Relaxed crystal structures

AuNbS2 (P-6m2), relaxed in r2SCAN:
{"group": "P-6m2", "cell": {"a": 3.351, "c": 7.725}, "sites": [["Au", "1a", 0, 0, 0], ["Nb", "1d", "1/3", "2/3", 0.5], ["S", "2g", 0, 0, 0.3006]]}

NaNbS2 (P63/mmc), relaxed in r2SCAN:
{"group": "P6_3/mmc", "cell": {"a": 3.423, "c": 14.035}, "sites": [["Na", "2a", 0, 0, 0], ["Nb", "2d", "2/3", "1/3", 0.25], ["S", "4f", "1/3", "2/3", 0.1395]]}

NaTiS2 (R-3m), relaxed in r2SCAN:
{"group": "R-3m", "cell": {"a": 3.587, "c": 19.766}, "sites": [["Na", "3a", 0, 0, 0], ["Ti", "3b", 0, 0, 0.5], ["S", "6c", 0, 0, 0.2374]]}

ZrTiS2 (P-6m2), relaxed in r2SCAN:
{"group": "P-6m2", "cell": {"a": 3.369, "c": 6.682}, "sites": [["Ti", "1a", 0, 0, 0], ["Zr", "1b", 0, 0, 0.5], ["S", "2h", "1/3", "2/3", 0.2353]]}

TiVS2 (P-6m2), relaxed in r2SCAN:
{"group": "P-6m2", "cell": {"a": 3.279, "c": 6.328}, "sites": [["Ti", "1a", 0, 0, 0], ["V", "1b", 0, 0, 0.5], ["S", "2h", "1/3", "2/3", 0.2517]]}

MgZrS2 (P63/mmc), relaxed in r2SCAN:
{"group": "P6_3/mmc", "cell": {"a": 3.544, "c": 12.917}, "sites": [["Mg", "2a", 0, 0, 0], ["Zr", "2d", "2/3", "1/3", 0.25], ["S", "4f", "1/3", "2/3", 0.1186]]}

MgZrS2 (P63/mmc), no spin, relaxed in r2SCAN:
{"group": "P6_3/mmc", "cell": {"a": 3.564, "c": 12.874}, "sites": [["Mg", "2a", 0, 0, 0], ["Zr", "2b", 0, 0, 0.25], ["S", "4f", "1/3", "2/3", 0.1199]]}

MgBeS2 (I-42d), relaxed in r2SCAN:
{"group": "I-42d", "cell": {"a": 5.361, "c": 10.105}, "sites": [["Mg", "4a", 0, 0, 0], ["Be", "4b", 0, 0, 0.5], ["S", "8d", 0.2986, 0.25, 0.125]]}

TiNbS2 (P-6m2), relaxed in r2SCAN:
{"group": "P-6m2", "cell": {"a": 3.284, "c": 6.515}, "sites": [["Ti", "1a", 0, 0, 0], ["Nb", "1b", 0, 0, 0.5], ["S", "2h", "1/3", "2/3", 0.2434]]}

TiNbS2 (Imm2), no spin, relaxed in r2SCAN:
{"group": "Imm2", "cell": {"a": 3.288, "b": 6.51, "c": 5.699}, "sites": [["Ti", "2a", 0, 0, 0], ["Nb", "2b", 0, 0.5, -0.002], ["S", "4d", 0, 0.2527, 0.3325]]}

TiNbS2 (Pmm2), no spin, relaxed in r2SCAN:
{"group": "Pmm2", "cell": {"a": 3.29, "b": 3.25, "c": 5.698}, "sites": [["Ti", "1a", 0, 0, 0], ["Nb", "1c", 0.5, 0, 0.5011], ["S", "1b", 0, 0.5, 0.3276], ["S", "1d", 0.5, 0.5, 0.8406]]}

ZrTiS2 (P-6m2), relaxed in r2SCAN:
{"group": "P-6m2", "cell": {"a": 3.368, "c": 13.373}, "sites": [["Ti", "2g", 0, 0, 0.1182], ["Zr", "2g", 0, 0, 0.3682], ["S", "1c", "1/3", "2/3", 0], ["S", "1d", "1/3", "2/3", 0.5], ["S", "2h", "1/3", "2/3", 0.2361]]}

NaCrS2 (R-3m), relaxed in r2SCAN:
{"group": "R-3m", "cell": {"a": 3.578, "c": 19.336}, "sites": [["Na", "3a", 0, 0, 0], ["Cr", "3b", 0, 0, 0.5], ["S", "6c", 0, 0, 0.2336]]}
